Relaxed structures from a DFT study of Al(NMe2)3 adsorbed on hydroxylated monoclinic ZrO2(-111), with 4.5 bridging OH per nm²

They can include metastable forms and reference structures, such as a clean host or a free molecule. Learned potentials proposed many of the starting structures, and made any amorphous part.

A slab (AlC6H30N3O78Zr36), relaxed in r2SCAN+rVV10 with the first 45 atoms held:
154
Lattice="11.9703 0 0 -4.9808 11.1149 0 0 0 34" pbc="T T F"
H 0.136 2.003 5.001
H 6.455 5.707 5.001
H 0.808 9.414 5
H 7.439 2.711 5.131
H 1.79 6.416 5.131
H -3.862 10.115 5.135
O -0.314 2.757 5.399
O 6.005 6.461 5.4
O 0.357 10.167 5.4
O 7.946 3.331 5.665
O 2.297 7.037 5.664
O -3.355 10.739 5.665
O 10.665 0.424 6.316
O 5.014 4.129 6.315
O -0.636 7.834 6.316
O 4.149 0.677 6.63
O 8.146 0.699 6.563
Zr 9.684 2.355 6.648
O -1.501 4.382 6.631
O 2.496 4.404 6.561
Zr 4.033 6.059 6.648
O -3.155 8.109 6.562
O 4.819 8.087 6.63
Zr -1.617 9.764 6.647
Zr 3.741 2.632 7.046
Zr -1.91 6.337 7.046
Zr 4.411 10.042 7.046
Zr 6.226 0.108 7.101
Zr 0.575 3.813 7.1
Zr 6.894 7.518 7.101
O 1.75 2.014 7.175
O 8.07 5.719 7.178
O 2.42 9.424 7.178
Zr 0.501 0.4 7.405
Zr 6.821 4.106 7.405
Zr 1.17 7.811 7.405
O 5.89 2.14 7.743
O 0.24 5.845 7.743
O 6.559 9.55 7.743
O -0.659 2.231 8.026
O 5.661 5.936 8.027
O 0.011 9.641 8.027
O 8.57 3.07 8.241
O 2.919 6.775 8.241
O -2.731 10.48 8.24
O 3.795 3.006 8.981
O -1.864 6.697 8.993
O 4.47 10.425 8.993
O 6.69 0.19 9.317
O 1.021 3.902 9.312
O 7.356 7.597 9.338
O 0.242 0.315 9.548
O 6.57 4.018 9.543
O 0.911 7.725 9.543
Zr 5.562 2.022 9.835
Zr -0.092 5.737 9.841
Zr 6.213 9.457 9.891
O 4.248 0.469 10.032
O 4.917 7.873 10.026
O -1.406 4.167 10.066
Zr -0.276 2.335 10.172
Zr 6.042 6.04 10.164
Zr 0.393 9.748 10.16
Zr 8.621 3.544 10.277
Zr 2.97 7.26 10.254
Zr -2.682 10.957 10.25
O 9.74 1.735 10.434
O 4.085 5.439 10.39
O -1.569 9.13 10.39
Zr 8.465 0.136 10.603
Zr 2.775 3.875 10.566
Zr -2.88 7.566 10.595
O 1.789 1.878 10.857
O 8.098 5.548 10.92
O 2.461 9.284 10.884
O 7.292 1.985 11.108
O 1.643 5.697 11.105
O -3.994 9.406 11.13
O 4.571 2.958 11.412
O -1.101 6.606 11.44
O 5.228 10.316 11.48
O -0.24 2.759 12.212
O 6.083 6.485 12.196
O 0.429 10.171 12.172
O 3.324 7.331 12.382
O -2.331 11.067 12.387
O 8.914 3.616 12.512
O 8.142 0.063 12.716
O 2.442 3.749 12.662
O -3.235 7.44 12.694
Zr 1.527 1.76 12.994
Zr 2.17 9.174 13.007
Zr 7.817 5.479 13.058
O 0.249 0.179 13.338
Zr 7.669 2.022 13.293
Zr 2.145 5.789 13.323
O 0.944 7.579 13.316
Zr -3.563 9.481 13.33
Zr 4.553 3.243 13.361
Zr -1.055 6.97 13.375
O 5.695 1.432 13.581
O 6.597 3.844 13.579
Zr 5.249 10.699 13.567
O -1.473 8.906 13.748
Zr -1.254 3.623 13.829
O 4.176 5.21 13.804
Zr 4.965 7.267 13.772
O 6.476 8.885 13.803
Zr -0.703 10.944 13.758
O 0.205 5.202 13.857
O 3.963 9.142 14.045
O 9.709 1.675 14.101
O 3.287 1.781 14.143
O -2.323 5.453 14.082
O 0.519 2.6 14.702
O 1.085 10.051 14.738
O 6.667 6.322 14.778
O 3.031 6.843 15.04
O -2.567 10.53 15.013
H 1.638 10.74 15.136
H 1.049 3.175 15.26
H 6.395 5.558 15.3
H 1.992 0.179 15.421
O 7.667 1.548 15.431
H 2.579 7.599 15.433
H 8.1 4.076 15.848
N 5.299 10.938 15.931
H 0.189 0.777 15.993
H 6.922 1.727 16.009
Al 9.362 1.535 16.137
N 10.092 3.372 16.122
H 7.229 10.143 16.335
H 3.595 9.774 16.43
C 8.951 4.232 16.517
H 9.217 5.29 16.466
H 5.137 8.905 16.508
C 6.658 11.067 16.482
H -0.306 4.696 16.688
C 4.646 9.87 16.701
C -0.769 3.755 17.016
H -0.002 2.982 17.054
H 6.907 0.528 17.544
H 8.626 3.978 17.533
H 11.609 0.145 17.563
H 4.708 10.072 17.776
N 8.803 1.401 17.916
H -1.13 3.915 18.036
C 7.571 0.806 18.369
H 10.66 1.922 18.765
H 2.759 10.989 18.941
H 7 1.473 19.041
C 9.672 1.566 19.055
H 9.823 0.618 19.607
H 9.271 2.284 19.795

A slab (AlC6H30N3O78Zr36), relaxed in r2SCAN+rVV10 with the first 45 atoms held:
154
Lattice="11.9703 0 0 -4.9808 11.1149 0 0 0 34" pbc="T T F"
H 0.136 2.003 5.001
H 6.455 5.707 5.001
H 0.808 9.414 5
H 7.439 2.711 5.131
H 1.79 6.416 5.131
H -3.862 10.115 5.135
O -0.314 2.757 5.399
O 6.005 6.461 5.4
O 0.357 10.167 5.4
O 7.946 3.331 5.665
O 2.297 7.037 5.664
O -3.355 10.739 5.665
O 10.665 0.424 6.316
O 5.014 4.129 6.315
O -0.636 7.834 6.316
O 4.149 0.677 6.63
O 8.146 0.699 6.563
Zr 9.684 2.355 6.648
O -1.501 4.382 6.631
O 2.496 4.404 6.561
Zr 4.033 6.059 6.648
O -3.155 8.109 6.562
O 4.819 8.087 6.63
Zr -1.617 9.764 6.647
Zr 3.741 2.632 7.046
Zr -1.91 6.337 7.046
Zr 4.411 10.042 7.046
Zr 6.226 0.108 7.101
Zr 0.575 3.813 7.1
Zr 6.894 7.518 7.101
O 1.75 2.014 7.175
O 8.07 5.719 7.178
O 2.42 9.424 7.178
Zr 0.501 0.4 7.405
Zr 6.821 4.106 7.405
Zr 1.17 7.811 7.405
O 5.89 2.14 7.743
O 0.24 5.845 7.743
O 6.559 9.55 7.743
O -0.659 2.231 8.026
O 5.661 5.936 8.027
O 0.011 9.641 8.027
O 8.57 3.07 8.241
O 2.919 6.775 8.241
O -2.731 10.48 8.24
O 3.796 3.008 8.98
O -1.864 6.699 8.992
O 4.471 10.425 8.994
O 6.691 0.19 9.318
O 1.021 3.903 9.31
O 7.356 7.598 9.339
O 0.242 0.316 9.547
O 6.57 4.018 9.544
O 0.912 7.726 9.544
Zr 5.564 2.023 9.836
Zr -0.093 5.737 9.84
Zr 6.213 9.458 9.891
O 4.249 0.468 10.026
O 4.918 7.872 10.026
O -1.406 4.167 10.061
Zr -0.276 2.336 10.173
Zr 6.041 6.04 10.166
Zr 0.394 9.75 10.16
Zr -2.681 10.96 10.248
Zr 8.622 3.542 10.277
Zr 2.971 7.261 10.254
O 9.742 1.733 10.435
O 4.086 5.439 10.391
O -1.568 9.132 10.394
Zr 8.467 0.135 10.606
Zr 2.775 3.875 10.564
Zr -2.88 7.567 10.593
O 1.789 1.881 10.854
O 8.098 5.548 10.919
O 2.462 9.286 10.884
O 7.295 1.982 11.106
O 1.642 5.699 11.102
O -3.994 9.411 11.128
O 4.561 2.947 11.412
O -1.104 6.604 11.438
O 5.23 10.309 11.487
O -0.236 2.768 12.21
O 6.076 6.483 12.203
O 0.433 10.179 12.173
O 3.322 7.334 12.379
O -2.322 11.075 12.383
O 8.934 3.614 12.513
O 8.145 0.063 12.723
O 2.44 3.754 12.661
O -3.234 7.449 12.692
Zr 1.532 1.768 12.991
Zr 2.176 9.174 13.006
Zr 7.815 5.469 13.053
O 0.249 0.186 13.32
Zr 7.671 2.025 13.29
Zr 2.138 5.793 13.315
O 0.94 7.585 13.305
Zr -3.556 9.493 13.319
Zr 4.555 3.252 13.36
Zr -1.059 6.976 13.37
O 6.59 3.848 13.499
O 5.699 1.438 13.593
Zr 5.258 10.702 13.577
Zr -1.254 3.628 13.831
O 4.171 5.222 13.785
Zr 4.961 7.246 13.784
O -1.473 8.912 13.755
Zr -0.698 10.952 13.759
O 0.198 5.209 13.854
O 6.502 8.9 13.868
O 3.979 9.129 14.037
O 9.714 1.675 14.105
O 3.29 1.786 14.142
O -2.331 5.466 14.089
O 0.522 2.601 14.699
O 1.091 10.052 14.738
O 6.695 6.315 14.774
O 3.016 6.842 15.034
O -2.573 10.539 15.011
H 1.637 10.744 15.14
H 1.052 3.169 15.264
H 7.193 6.964 15.282
H 1.988 0.191 15.415
O 7.668 1.596 15.432
H 2.562 7.595 15.431
H 8.121 4.149 15.873
N 5.287 10.947 15.937
H 0.178 0.785 15.997
H 6.924 1.79 16.007
Al 9.359 1.555 16.14
N 10.105 3.382 16.127
H 7.217 10.153 16.339
H 3.58 9.787 16.428
C 8.98 4.258 16.538
H 9.28 5.309 16.51
H 5.118 8.916 16.516
C 6.645 11.077 16.488
H -0.264 4.672 16.693
C 4.63 9.883 16.706
C -0.745 3.739 17.019
H 0.007 2.951 17.053
H 6.894 0.564 17.533
H 11.597 0.155 17.569
H 8.655 3.996 17.551
H 4.685 10.086 17.78
N 8.797 1.415 17.917
H -1.1 3.902 18.041
C 7.554 0.837 18.362
H 10.653 1.919 18.779
H 2.727 11.02 18.938
H 6.986 1.513 19.026
C 9.659 1.573 19.062
H 9.797 0.625 19.617
H 9.26 2.296 19.798

A slab (AlC6H30N3O78Zr36), relaxed in r2SCAN+rVV10 with the first 45 atoms held:
154
Lattice="11.9703 0 0 -4.9808 11.1149 0 0 0 34" pbc="T T F"
H 0.136 2.003 5.001
H 6.455 5.707 5.001
H 0.808 9.414 5
H 7.439 2.711 5.131
H 1.79 6.416 5.131
H -3.862 10.115 5.135
O -0.314 2.757 5.399
O 6.005 6.461 5.4
O 0.357 10.167 5.4
O 7.946 3.331 5.665
O 2.297 7.037 5.664
O -3.355 10.739 5.665
O 10.665 0.424 6.316
O 5.014 4.129 6.315
O -0.636 7.834 6.316
O 4.149 0.677 6.63
O 8.146 0.699 6.563
Zr 9.684 2.355 6.648
O -1.501 4.382 6.631
O 2.496 4.404 6.561
Zr 4.033 6.059 6.648
O -3.155 8.109 6.562
O 4.819 8.087 6.63
Zr -1.617 9.764 6.647
Zr 3.741 2.632 7.046
Zr -1.91 6.337 7.046
Zr 4.411 10.042 7.046
Zr 6.226 0.108 7.101
Zr 0.575 3.813 7.1
Zr 6.894 7.518 7.101
O 1.75 2.014 7.175
O 8.07 5.719 7.178
O 2.42 9.424 7.178
Zr 0.501 0.4 7.405
Zr 6.821 4.106 7.405
Zr 1.17 7.811 7.405
O 5.89 2.14 7.743
O 0.24 5.845 7.743
O 6.559 9.55 7.743
O -0.659 2.231 8.026
O 5.661 5.936 8.027
O 0.011 9.641 8.027
O 8.57 3.07 8.241
O 2.919 6.775 8.241
O -2.731 10.48 8.24
O 3.797 3.008 8.98
O -1.864 6.699 8.992
O 4.472 10.424 8.995
O 6.691 0.189 9.317
O 1.021 3.903 9.31
O 7.355 7.599 9.339
O 0.241 0.316 9.548
O 6.57 4.018 9.544
O 0.911 7.725 9.543
Zr 5.563 2.023 9.835
Zr -0.093 5.737 9.84
Zr 6.213 9.458 9.892
O 4.249 0.468 10.026
O 4.918 7.873 10.026
O -1.406 4.167 10.061
Zr -0.276 2.336 10.174
Zr 6.041 6.04 10.167
Zr 0.394 9.749 10.16
Zr -2.681 10.961 10.248
Zr 8.623 3.543 10.277
Zr 2.971 7.261 10.254
O 9.742 1.732 10.435
O 4.086 5.439 10.391
O -1.569 9.131 10.393
Zr 8.465 0.135 10.603
Zr 2.776 3.875 10.564
Zr -2.88 7.567 10.594
O 1.791 1.881 10.852
O 8.098 5.548 10.918
O 2.463 9.285 10.881
O 7.295 1.982 11.104
O 1.643 5.699 11.102
O -3.995 9.411 11.129
O 4.562 2.948 11.412
O -1.105 6.603 11.437
O 5.231 10.311 11.492
O -0.233 2.768 12.211
O 6.076 6.484 12.203
O 0.434 10.177 12.171
O 3.324 7.336 12.379
O -2.323 11.075 12.382
O 8.934 3.614 12.512
O 8.142 0.06 12.717
O 2.441 3.754 12.66
O -3.237 7.449 12.692
Zr 1.533 1.768 12.99
Zr 2.177 9.172 13.004
Zr 7.816 5.468 13.052
O 0.248 0.186 13.32
Zr 7.672 2.023 13.286
Zr 2.139 5.793 13.316
O 0.94 7.582 13.3
Zr -3.556 9.494 13.317
Zr 4.556 3.252 13.361
Zr -1.058 6.975 13.37
O 6.591 3.847 13.499
O 5.699 1.437 13.592
Zr 5.252 10.709 13.574
O -1.474 8.91 13.75
Zr -1.248 3.628 13.836
O 4.172 5.223 13.786
Zr 4.962 7.249 13.785
Zr -0.696 10.951 13.757
O 0.2 5.208 13.858
O 6.499 8.905 13.873
O 3.978 9.134 14.043
O 9.712 1.67 14.096
O 3.291 1.786 14.141
O -2.331 5.465 14.085
O 0.529 2.598 14.698
O 1.088 10.042 14.735
O 6.696 6.315 14.774
O 3.018 6.845 15.033
O -2.56 10.54 15.01
H 1.646 10.718 15.146
H 1.052 3.164 15.272
H 7.196 6.962 15.283
H 2.009 0.195 15.414
O 7.663 1.561 15.415
H 2.566 7.599 15.429
H 8.166 4.214 15.899
H 0.202 0.723 15.964
H 6.886 1.655 15.972
N 5.274 10.973 15.992
N 10.121 3.371 16.116
Al 9.334 1.562 16.158
H 7.186 10.07 16.169
C 6.675 11.002 16.436
C 9.04 4.285 16.55
H 9.379 5.325 16.53
H 5.06 8.923 16.481
H 3.548 9.843 16.484
C 4.608 9.893 16.733
H -0.014 2.769 17.014
H -0.279 4.527 16.98
C -0.768 3.55 17.101
H 6.758 11.107 17.525
H 6.809 2.357 17.642
H 8.727 4.032 17.568
H 4.701 10.033 17.814
N 8.74 1.521 17.931
H -1.173 3.507 18.119
C 7.424 1.866 18.406
H 6.854 0.997 18.782
H 10.593 0.975 18.768
C 9.564 1.186 19.064
H 7.466 2.587 19.242
H 9.198 0.302 19.618
H 9.609 2.008 19.803

A slab (AlC6H30N3O78Zr36), relaxed in r2SCAN+rVV10 with the first 45 atoms held:
154
Lattice="11.9703 0 0 -4.9808 11.1149 0 0 0 34" pbc="T T F"
H 0.136 2.003 5.001
H 6.455 5.707 5.001
H 0.808 9.414 5
H 7.439 2.711 5.131
H 1.79 6.416 5.131
H -3.862 10.115 5.135
O -0.314 2.757 5.399
O 6.005 6.461 5.4
O 0.357 10.167 5.4
O 7.946 3.331 5.665
O 2.297 7.037 5.664
O -3.355 10.739 5.665
O 10.665 0.424 6.316
O 5.014 4.129 6.315
O -0.636 7.834 6.316
O 4.149 0.677 6.63
O 8.146 0.699 6.563
Zr 9.684 2.355 6.648
O -1.501 4.382 6.631
O 2.496 4.404 6.561
Zr 4.033 6.059 6.648
O -3.155 8.109 6.562
O 4.819 8.087 6.63
Zr -1.617 9.764 6.647
Zr 3.741 2.632 7.046
Zr -1.91 6.337 7.046
Zr 4.411 10.042 7.046
Zr 6.226 0.108 7.101
Zr 0.575 3.813 7.1
Zr 6.894 7.518 7.101
O 1.75 2.014 7.175
O 8.07 5.719 7.178
O 2.42 9.424 7.178
Zr 0.501 0.4 7.405
Zr 6.821 4.106 7.405
Zr 1.17 7.811 7.405
O 5.89 2.14 7.743
O 0.24 5.845 7.743
O 6.559 9.55 7.743
O -0.659 2.231 8.026
O 5.661 5.936 8.027
O 0.011 9.641 8.027
O 8.57 3.07 8.241
O 2.919 6.775 8.241
O -2.731 10.48 8.24
O 3.787 2.993 8.993
O -1.849 6.717 8.994
O 4.465 10.418 8.98
O 6.673 0.201 9.313
O 1.035 3.893 9.338
O 7.359 7.596 9.315
O 0.249 0.313 9.544
O 6.563 4.021 9.542
O 0.911 7.725 9.548
Zr 5.559 2.032 9.84
Zr 6.232 9.433 9.836
Zr -0.107 5.753 9.893
O -1.403 4.168 10.03
O 4.918 7.878 10.031
O 4.245 0.464 10.063
Zr -0.279 2.335 10.165
Zr 6.043 6.044 10.159
Zr 2.967 7.255 10.247
Zr 0.395 9.746 10.175
Zr 8.621 3.556 10.255
Zr -2.678 10.952 10.278
O 9.735 1.736 10.393
O 4.081 5.427 10.393
O -1.557 9.142 10.433
Zr 8.426 0.171 10.568
Zr 2.77 3.862 10.594
Zr -2.835 7.545 10.6
O 1.78 1.844 10.914
O 8.109 5.579 10.886
O 2.461 9.289 10.853
O 7.291 2 11.112
O 1.654 5.703 11.13
O -4.003 9.388 11.097
O 4.56 2.911 11.438
O 5.229 10.358 11.41
O -1.089 6.606 11.491
O -0.241 2.779 12.199
O 6.087 6.464 12.175
O 0.44 10.181 12.208
O 8.954 3.641 12.387
O 3.321 7.364 12.383
O -2.369 11.028 12.508
O 8.088 0.048 12.661
O 2.416 3.739 12.688
O -3.166 7.459 12.709
Zr 1.496 1.757 13.05
Zr 7.83 5.479 13.008
Zr 2.195 9.18 12.992
Zr 7.796 2.087 13.323
Zr 2.091 5.783 13.323
O 0.918 7.593 13.322
Zr -3.627 9.422 13.288
Zr 4.592 3.259 13.372
O 6.602 3.885 13.402
Zr 5.23 10.658 13.358
O 0.271 0.134 13.488
Zr -1.072 7.01 13.574
O 6.366 8.825 13.564
Zr 4.941 7.263 13.743
O 9.827 1.515 13.759
Zr -1.349 3.546 13.783
O 4.169 5.192 13.776
Zr -0.588 11.026 13.836
O 5.851 1.496 13.851
O 0.181 5.196 13.875
O -2.343 5.426 14.043
O -1.568 9.079 14.048
O 3.319 1.758 14.09
O 3.957 9.202 14.139
O 1.191 10.007 14.705
O 0.375 2.602 14.769
O 6.665 6.345 14.778
O 3.09 6.841 15.014
O 8.733 3.119 15.055
H 0.876 3.228 15.301
H 6.363 5.593 15.301
H 1.716 10.581 15.27
H 2.675 7.612 15.415
O -3.63 8.916 15.376
H 8.327 3.891 15.462
H 7.569 8.476 15.743
H 1.78 0.448 15.861
N -1.049 7.258 15.985
H 0.86 8.14 15.972
N -1.237 10.745 16.108
H 0.87 6.374 16.185
Al -2.007 8.931 16.181
C 0.347 7.302 16.443
C 2.644 0.531 16.524
H 2.972 1.574 16.511
H -1.25 5.202 16.462
H 9.202 6.119 16.462
C -1.71 6.168 16.719
H 5.281 0.815 16.993
H 0.6 10.178 17.021
C -0.171 10.943 17.107
H 2.313 0.273 17.536
H 0.418 7.413 17.532
H 7.409 9.563 17.555
H -1.621 6.304 17.801
N -2.607 8.866 17.938
H -0.583 10.888 18.12
C -3.94 9.2 18.377
H 7.509 8.341 18.84
H -0.758 8.364 18.812
C -1.795 8.566 19.088
H -3.936 9.999 19.141
H -2.158 7.686 19.651
H -1.775 9.4 19.814
